Relaxed structures: Pnma GeS(001) on P63/mmc SrIn2P2(0001)

2 cells of GeS(001) on 5 of SrIn2P2(0001), with [010] along [1-100]; the film is strained by −1.2% and −2.4% in the plane and +1.6% along its normal. The learned potential PET-MAD placed the film on the substrate, for up to three pairs of terminations. DFT then relaxed up to 6 Å on each side of the interface, with the rest of the substrate held and the rest of the film rigid, and the same atoms of each slab alone.

The strained slab of Pnma GeS(001) alone (40 Ge and 40 S atoms), relaxed in r2SCAN+rVV10:
80
Lattice="0 7.1145 0 -10.269 -3.5573 0 0 0 35.84" pbc="T T F"
Ge -2.256 2.638 6.575
Ge -2.256 6.195 6.578
S -4.333 -0.919 7.83
S -4.331 2.638 7.83
S -1.297 0.86 7.878
S -1.297 4.415 7.878
Ge -9.115 -2.701 8.374
Ge -9.115 0.856 8.374
Ge -3.95 0.859 9.43
Ge -3.95 4.417 9.429
S -9.425 -0.922 9.954
S -6.308 0.857 10.046
S -9.425 2.635 9.954
S -6.308 4.415 10.046
Ge -1.554 2.636 10.651
Ge -1.553 6.193 10.65
Ge -6.629 -0.921 11.645
Ge -6.628 2.636 11.644
S -1.191 0.857 12.234
S -1.191 4.414 12.234
S -4.295 -0.919 12.368
S -4.294 2.639 12.368
Ge -9.114 -2.701 12.918
Ge -9.114 0.857 12.918
Ge -3.993 0.862 13.969
Ge -3.993 4.42 13.969
S -9.438 -0.928 14.519
S -9.438 2.63 14.519
S -6.345 0.845 14.61
S -6.345 4.402 14.61
Ge -1.522 2.634 15.152
Ge -1.522 6.191 15.152
Ge -6.65 -0.933 16.216
Ge -6.65 2.625 16.216
S -4.298 -0.921 16.849
S -1.198 0.856 16.759
S -4.298 2.637 16.849
S -1.198 4.414 16.759
Ge -9.114 -2.701 17.397
Ge -9.114 0.857 17.397
Ge -3.993 0.862 18.448
Ge -3.993 4.42 18.448
S -9.438 -0.928 18.999
S -9.438 2.63 18.999
S -6.345 0.845 19.089
S -6.345 4.402 19.089
Ge -1.522 2.634 19.631
Ge -1.522 6.191 19.631
Ge -6.65 -0.933 20.695
Ge -6.65 2.625 20.695
S -1.198 0.856 21.238
S -1.198 4.414 21.238
S -4.298 -0.921 21.329
S -4.298 2.637 21.329
Ge -9.114 -2.701 21.876
Ge -9.114 0.857 21.876
Ge -3.993 0.862 22.927
Ge -3.993 4.42 22.927
S -9.438 -0.928 23.478
S -9.438 2.63 23.478
S -6.335 0.852 23.621
S -6.335 4.41 23.621
Ge -1.502 2.631 24.2
Ge -1.502 6.188 24.2
Ge -6.687 -0.925 25.213
Ge -6.687 2.632 25.213
S -1.183 0.851 25.795
S -1.183 4.409 25.795
S -4.325 -0.926 25.938
S -4.325 2.631 25.938
Ge -9.097 -2.71 26.433
Ge -9.097 0.848 26.433
Ge -3.987 0.852 27.517
Ge -3.987 4.409 27.517
S -9.476 -0.932 28.022
S -9.476 2.625 28.022
S -6.42 0.846 28.063
S -6.42 4.403 28.063
Ge -7.422 -0.934 29.334
Ge -7.422 2.624 29.334
